Relaxed structures: amorphous Ge18Si10As9Te51.7Se11.3

A learned potential made each cell by melting and quenching, and set its density. DFT then relaxed only the atoms.

A cell of the glass (As8Ge15Se9Si8Te42), relaxed in r2SCAN-D3:
82
Lattice="14.0559 0 0 0 14.0559 0 0 0 14.0559" pbc="T T T"
Te 7.01 7.415 0.118
Te 8.695 2.333 0.222
Te 14.032 5.191 0.348
Ge 1.162 9.236 0.27
Te 2.181 3.517 0.567
As 2.671 11.223 0.595
Te 12.66 0.934 0.845
Si 4.636 9.986 1.028
Te 6.05 5.172 1.337
Te 6.661 11.439 1.376
Te 0.329 7.979 2.539
Te 9.902 9.427 2.585
Te 4.947 2.081 2.787
Te 11.108 1.548 2.973
Si 2.652 3.122 3.041
Te 9.156 13.557 2.952
Te 2.065 11.908 3.063
Te 10.879 5.724 3.162
Te 4.364 8.545 3.179
Se 1.359 1.474 3.99
Ge 11.821 8.184 3.963
Ge 1.971 9.393 3.955
Si 10.136 11.431 4.058
Te 12.652 11.757 4.204
Se 2.735 5.036 4.305
Se 8.218 2.879 4.376
Ge 6.038 10.347 4.533
Te 4.301 12.572 4.591
Te 6.901 6.507 4.7
Ge 5.958 2.595 5.183
Te 13.78 2.958 5.257
Ge 9.391 6.021 5.269
Ge 8.677 13.936 5.76
Se 8.935 11.416 5.979
Si 1.646 4.236 6.239
As 5.377 4.814 6.25
Se 1.668 9.397 6.243
As 9.334 3.78 6.323
Ge 3.614 7.694 6.611
Ge 12.965 12.578 6.647
Te 10.616 7.859 6.699
Te 5.889 0.445 6.799
Se 0.426 5.956 7.143
Te 5.579 9.507 7.1
Te 11.34 0.523 7.212
Te 1.148 13.734 7.371
Te 3.232 3.092 7.726
Ge 3.623 11.41 7.704
Te 7.324 4.172 7.967
Te 12.461 10.566 8.204
Ge 7.83 1.194 8.727
Te 8.756 8.174 8.807
Te 11.087 4.853 9.098
Si 1.289 6.026 9.294
Te 3.543 7.137 9.262
Te 8.71 12.466 9.425
Si 11.004 13.617 9.539
Se 5.178 12.311 9.57
Si 0.785 12.727 9.684
Te 1.899 10.444 9.843
As 12.628 12.033 10.316
Te 1.294 3.747 10.447
Ge 8.903 5.839 10.367
Se 13.903 7.411 10.435
Te 6.151 1.283 10.827
Te 10.913 1.712 10.834
Ge 10.29 9.206 10.931
Si 12.382 5.808 11.023
As 3.693 11.858 11.358
Te 2.037 13.99 11.454
Se 8.01 9.617 11.94
As 7.618 3.174 12.027
Ge 8.255 11.966 12.002
As 13.338 3.951 12.167
Te 10.592 6.88 12.454
Te 5.293 3.851 13.07
As 4.922 8.722 13.115
Te 13.193 10.159 13.238
Te 6.228 13.18 13.184
Ge 10.579 0.842 13.279
Te 10.38 12.31 13.432
Te 2.771 7.282 13.494

A cell of the glass (As6Ge14Se9Si8Te40), relaxed in r2SCAN-D3:
77
Lattice="13.7808 0 0 0 13.7808 0 0 0 13.7808" pbc="T T T"
Te 12.16 1.786 0.024
Te 13.561 5.698 0.015
Te 8.435 1.792 0.168
Te 10.365 7.346 0.236
Te 3.677 5.128 0.728
Ge 6.204 5.628 0.735
Te 6.328 8.274 0.844
As 10.991 9.648 1.407
Ge 12.636 3.838 1.641
Te 8.718 13.229 1.689
Te 13.442 8.935 1.842
Te 4.463 10.627 2.322
As 10.211 4.198 2.425
Te 13.478 0.164 2.791
Te 7.09 4.33 2.756
Te 3.631 0.989 3.046
Te 1.002 4.009 3.335
As 8.229 0.952 3.742
Te 10.851 6.434 3.679
Ge 3.095 12.331 3.712
Ge 4.519 4.206 3.884
Si 1.37 1.616 3.952
Te 0.617 11.88 4.327
Te 10.306 2.496 4.402
Se 4.57 6.66 4.497
Se 8.403 10.94 5.378
Si 8.948 13.172 5.403
Te 1.845 8.906 5.554
Se 11.22 12.961 5.676
Te 12.395 5.475 5.775
Se 11.803 9.299 5.919
Te 4.307 12.151 6.031
Te 5.366 3.478 6.368
Te 1.325 1.622 6.505
Si 5.426 5.956 6.451
Si 10.416 10.983 6.53
Ge 1.605 6.408 6.716
Se 7.466 7.044 6.726
Se 7.865 0.391 7.145
As 3.844 9.279 7.067
Si 2.471 13.313 7.356
Ge 11.968 7.397 7.481
Te 0.718 11.656 8.159
Te 3.943 6.814 8.356
Te 8.231 3.606 8.517
Se 0.249 7.309 8.644
Te 11.832 2.646 8.838
Ge 8.244 6.186 8.801
Te 6.309 10.602 8.829
Ge 8.014 12.576 8.891
Te 10.261 11.272 9.029
Te 3.742 0.3 9.414
Te 2.519 10.152 9.545
Te 10.487 7.169 9.593
Si 4.496 11.793 10.142
Te 13.369 0.794 10.177
Ge 9.798 2.656 10.437
Se 2.046 4.908 10.737
Te 7.209 0.32 10.767
Te 5.422 3.61 10.89
Te 6.828 7.343 10.9
As 13.558 4.542 11.445
Te 12.519 9.419 11.472
Ge 9.634 0.528 11.891
Si 0.146 2.291 12.133
Si 3.374 3.928 12.326
Te 9.617 4.614 12.274
Ge 7.057 5.078 12.253
Se 5.207 11.911 12.353
Te 8.828 11.056 12.52
Te 2.888 8.437 12.928
Ge 8.288 8.5 12.932
Te 2.371 1.783 13.142
As 11.354 11.072 13.174
Ge 0.581 9.579 13.26
Te 1.256 12.098 13.323
Ge 3.507 10.863 13.661

A cell of the glass (As8Ge14Se9Si8Te42), relaxed in r2SCAN-D3:
81
Lattice="14.0096 0 0 0 14.0096 0 0 0 14.0096" pbc="T T T"
Ge 0.197 1.276 0.414
Se 12.818 13.349 0.441
Te 12.685 4.993 0.646
Te 10.59 0.454 0.849
Ge 7.894 10.385 0.795
Te 12.729 9.207 0.924
Ge 4.609 0.789 0.969
Te 2.804 10.262 0.953
Te 5.975 12.451 1.193
Ge 2.575 3.777 1.572
Te 2.601 6.347 2.036
Te 9.194 8.48 2.195
Se 4.441 2.647 2.528
Te 0.441 2.599 2.622
As 13.159 10.563 3.111
As 10.246 3.109 3.202
Te 8.934 12.774 3.24
Ge 1.654 10.554 3.275
Te 2.63 12.935 3.631
Ge 6.261 12.667 3.843
Se 9.794 5.392 3.935
As 8.034 2.332 4.204
Si 8.641 9.527 4.383
Te 6.184 9.997 4.383
Te 12.431 0.11 4.469
Te 5.778 5.581 4.636
Te 13.707 6.409 4.552
Te 12.355 8.774 4.84
As 10.024 11.36 5.032
Si 8.029 4.559 5.122
Te 2.843 9.051 5.058
As 11.441 2.378 5.265
Se 9.056 8.035 6.105
Ge 2.259 13.124 6.218
Te 5.634 1.026 6.324
Te 9.213 1.336 6.296
As 1.102 7.618 6.43
Te 1.46 1.554 6.688
Ge 13.242 0.178 7.021
Te 8.129 11.904 6.985
Ge 5.054 5.886 7.091
Te 0.174 11.679 7.196
Te 2.513 5.52 7.299
Te 4.567 12.714 7.435
Te 8.677 4.879 7.574
Te 5.317 8.563 7.589
Ge 7.923 9.293 7.782
As 11.614 10.835 8.263
Si 6.414 4.446 8.536
Si 5.94 2.13 8.574
Ge 11.762 1.04 9.025
Te 2.421 10.108 8.964
Te 12.569 4.385 9.089
Ge 8.505 12.916 9.483
Te 12.467 8.815 9.657
Te 8.102 1.483 9.82
Te 3.824 1.896 9.818
Te 8.76 8.386 10.049
Te 4.369 8.416 10.203
Te 11.071 12.548 10.156
Te 0.065 0.791 10.424
Si 0.599 9.692 10.642
Se 6.762 11.755 10.612
Te 10.422 4.984 10.756
Si 13.887 3.218 10.916
Te 6.501 5.073 10.978
Te 1.691 4.833 11.252
Si 7.922 10.109 11.72
Ge 5.034 3.004 11.851
Se 0.307 11.481 12.039
Se 1.311 8.148 12.166
Te 10.424 2.049 12.583
Te 11.525 6.625 12.617
Se 9.574 10.896 13.041
Te 6.415 1.241 13.106
As 12.805 2.968 13.06
Ge 3.265 4.08 13.194
Se 6.533 9.099 13.154
Te 2.452 0.666 13.317
Si 0.766 9.846 13.597
Te 4.42 6.33 13.952

A cell of the glass (As6Ge14Se9Si8Te40), relaxed in r2SCAN-D3:
77
Lattice="13.7808 0 0 0 13.7808 0 0 0 13.7808" pbc="T T T"
Si 0.879 1.957 0.257
Te 10.958 9.866 0.385
Te 3.033 11.418 0.356
Te 9.71 2.904 0.608
Ge 7.732 4.565 0.696
Te 13.108 0.042 0.766
Si 8.183 1.007 1.295
Ge 6.006 7.549 1.319
Te 5.411 3.551 1.409
Ge 1.85 9.352 1.429
As 1.301 5.181 1.561
Te 6.437 10.125 1.55
Te 2.087 2.785 2.332
Te 11.184 6.536 2.26
Te 9.577 12.94 2.309
Te 8.183 6.488 2.43
Te 3.592 7.591 2.593
Te 6.64 1.81 3.145
Te 0.013 9.716 3.321
As 12.63 2.856 3.495
Te 13.361 5.459 3.606
Ge 4.971 9.633 3.638
Te 3.415 11.544 4.388
Te 9.726 9.393 4.536
Te 10.34 2.959 4.747
As 8.848 13.752 4.755
Te 0.109 1.304 5.32
Si 1.538 10.189 5.316
Te 6.833 12.132 5.391
Te 5.898 8.311 5.644
Te 1.874 7.784 6.027
Si 7.797 9.917 6.087
Ge 10.552 5.654 6.187
Te 11.549 8.483 6.41
Te 10.661 12.916 6.363
Te 3.855 0.544 6.51
Se 6.573 3.818 6.46
Se 2.825 4.437 6.611
Ge 11.601 1.659 6.897
Te 0.328 11.706 6.925
Ge 1.947 2.239 7.072
As 7.409 1.71 7.231
Te 12.769 4.837 7.453
Si 4.787 4.328 7.825
Se 8.239 9.864 8.326
Si 5.418 1.138 8.372
Ge 2.95 7.857 8.409
Ge 9.95 8.205 8.505
Te 9.18 5.698 8.715
Te 5.298 6.614 8.704
Ge 2.128 12.38 8.854
Te 3.716 10.235 8.963
Ge 12.845 0.876 9.243
Se 1.082 2.254 9.251
Te 8.886 2.165 9.418
Se 4.709 2.91 9.619
Te 5.917 12.879 9.713
Ge 11.807 5.203 9.918
Te 1.318 6.473 9.923
Te 11.555 8.823 10.418
Te 0.021 12.075 10.704
Ge 7.97 0.206 10.933
Te 11.839 2.543 11.058
Te 10.048 12.486 11.149
Se 4.388 8.469 11.931
Te 7.421 5.498 12.02
Si 2.548 7.096 12.029
Se 8.07 9.118 12.167
Se 2.346 1.068 12.537
As 10.138 7.949 12.52
Se 3.586 5.226 12.909
Si 5.389 6.671 12.929
Ge 1.126 12.811 12.938
Te 6.636 0.363 13.181
As 8.94 11.22 13.173
Te 13.589 4.142 13.324
Te 0.592 8.021 13.351

A cell of the glass (As8Ge15Se9Si8Te42), relaxed in r2SCAN-D3:
82
Lattice="14.0559 0 0 0 14.0559 0 0 0 14.0559" pbc="T T T"
Se 13.897 3.089 0.149
Si 7.499 9.453 0.317
Ge 4.124 8.32 0.48
Te 1.734 9.043 1.063
Te 11.613 8.406 1.271
Si 13.62 1.204 1.352
Te 7.466 0.421 1.469
Ge 9.775 6.456 1.472
Ge 13.626 4.987 1.582
Ge 10.244 2.618 1.728
Te 3.254 4.088 1.923
Te 13.53 11.739 1.935
Se 11.522 0.625 2.066
Te 7 4.32 2.113
Te 3.702 12.993 2.193
Se 5.091 7.911 2.627
Ge 1.928 11.129 2.649
Te 9.866 11.236 2.556
As 7.02 9.358 2.721
As 1.5 5.752 2.924
As 8.258 2.283 3.166
Te 11.611 4.523 3.215
Ge 7.887 12.843 3.467
Te 0.693 1.042 3.675
Te 8.762 7.614 3.749
Si 2.633 2.787 3.956
Te 5.401 12.008 4.244
Te 13.159 9.554 4.314
Ge 7.174 5.5 4.527
Ge 13.39 3.134 4.75
Se 4.325 1.565 4.853
As 1.419 4.478 5.119
Te 1.5 10.615 5.178
Te 11.142 11.708 5.299
Te 9.168 13.949 5.387
Te 4.813 6.193 5.524
Te 7.405 10.301 6.338
Te 11.772 2.342 6.654
Te 8.071 4.168 6.698
Ge 4.161 2.365 7.122
Se 10.062 8.167 7.144
Te 13.34 6.011 7.203
As 1.647 2.414 7.326
Ge 5.543 4.433 7.259
Te 1.236 13.901 7.429
Ge 9.867 10.636 7.529
Te 3.913 9.534 7.591
As 6.753 13.593 8.064
Se 13.235 9.752 8.185
Si 11.948 7.841 8.286
As 12.412 3.981 8.615
Ge 2.354 5.878 8.608
Ge 6.243 10.026 8.617
Te 8.989 0.746 8.778
Se 4.839 0.826 8.79
Si 0.482 3.117 9.343
Te 4.672 4.563 9.74
Te 7.196 7.882 9.751
Te 2.836 8.356 9.816
Si 0.327 13.577 9.756
Se 12.207 12.858 9.865
Si 12.58 10.622 10.214
Te 6.536 12.063 10.205
Te 8.313 4.447 10.528
Te 1.971 11.874 10.617
Ge 4.958 6.987 10.688
Te 11.589 7.127 10.659
Te 1.12 5.009 10.832
Se 0.425 1.482 10.918
Si 8.503 1.953 10.924
Te 10.478 9.599 11.149
Te 0.216 10.291 12.024
Te 10.688 1.57 12.118
Te 6.509 1.516 12.34
Te 4.155 6.172 13.038
Ge 7.546 3.935 13.169
Te 5.34 10.214 13.325
Te 8.205 7.208 13.492
As 10.096 3.649 13.562
Te 13.021 6.641 13.759
Te 8.811 11.524 13.922
Te 0.582 13.492 14.025

A cell of the glass (As8Ge14Se9Si8Te42), relaxed in r2SCAN-D3:
81
Lattice="14.0096 0 0 0 14.0096 0 0 0 14.0096" pbc="T T T"
Te 3.999 2.584 0.065
Se 13.356 8.527 0.068
Ge 1.82 1.051 0.205
Ge 11.326 9.819 0.345
Te 2.263 12.395 0.401
Te 1.254 5.272 0.509
As 3.671 6.352 0.69
Se 11.964 12.045 0.825
Te 3.064 8.993 0.934
Te 8.275 4.553 1.382
Si 13.676 6.875 1.605
Te 10.695 1.188 1.804
Se 11.723 5.691 1.882
Ge 6.012 10.333 1.942
Ge 9.735 12.374 2.027
Te 0.399 1.852 2.239
Te 9.552 9.274 2.169
Se 5.848 12.716 2.711
Ge 8.975 2.742 3.003
Te 0.89 11.704 3.048
Te 4.449 6.504 3.213
Te 0.673 7.602 3.833
Te 3.953 3.91 3.985
As 11.532 9.367 4.04
Ge 1.003 0.177 4.096
Se 7.258 1.638 4.236
Ge 11.976 5.354 4.232
Te 3.008 10.624 4.533
Si 4.494 12.657 4.531
Se 3.298 0.589 4.592
Te 10.704 12.858 4.611
Te 0.452 5.057 4.87
Te 10.797 3.106 4.99
Si 6.176 3.48 5.133
Te 7.536 5.584 5.13
Te 7.658 9.993 5.253
Te 10.866 7.328 5.504
Si 10.127 10.586 5.49
As 7.65 12.574 5.83
Te 13.622 10.768 6.142
Te 13.756 1 6.221
Se 5.368 12.689 6.652
Ge 9.064 4.262 6.817
Ge 1.005 8.624 7.12
As 5.53 2.567 7.246
Te 4.448 6.901 7.345
Ge 1.153 13.38 7.841
As 9.996 10.202 7.867
Te 8.914 12.563 8.213
Te 7.918 2.347 8.295
Te 10.622 5.724 8.335
As 2.648 1.336 8.354
Ge 12.374 10.562 8.383
Ge 4.509 4.53 8.451
Te 2.689 10.393 8.476
Te 1.973 3.855 8.64
Te 13.26 8.259 9.215
Ge 4.216 8.453 9.418
Te 11.312 1.89 9.748
Te 13.397 12.51 9.869
Te 6.605 9.308 10.109
As 10.019 4.143 10.355
Te 3.855 0.987 10.678
Ge 1.025 10.325 10.706
Te 5.532 4.697 10.847
Te 7.358 0.368 11.14
Se 2.904 7.686 11.292
As 3.341 3.396 11.591
Te 3.347 11.757 11.757
Te 12.052 4.886 11.932
Te 0.391 1.411 11.988
Te 10.179 9.486 11.995
Si 12.02 2.352 12.148
Te 9.642 13.24 12.277
Si 6.121 9.343 12.57
Si 3.804 9.368 12.565
Te 9.443 6.958 12.737
Te 7.88 2.6 13.184
Si 10.145 1.457 13.343
Se 6.596 11.245 13.725
Te 6.888 7.354 13.892
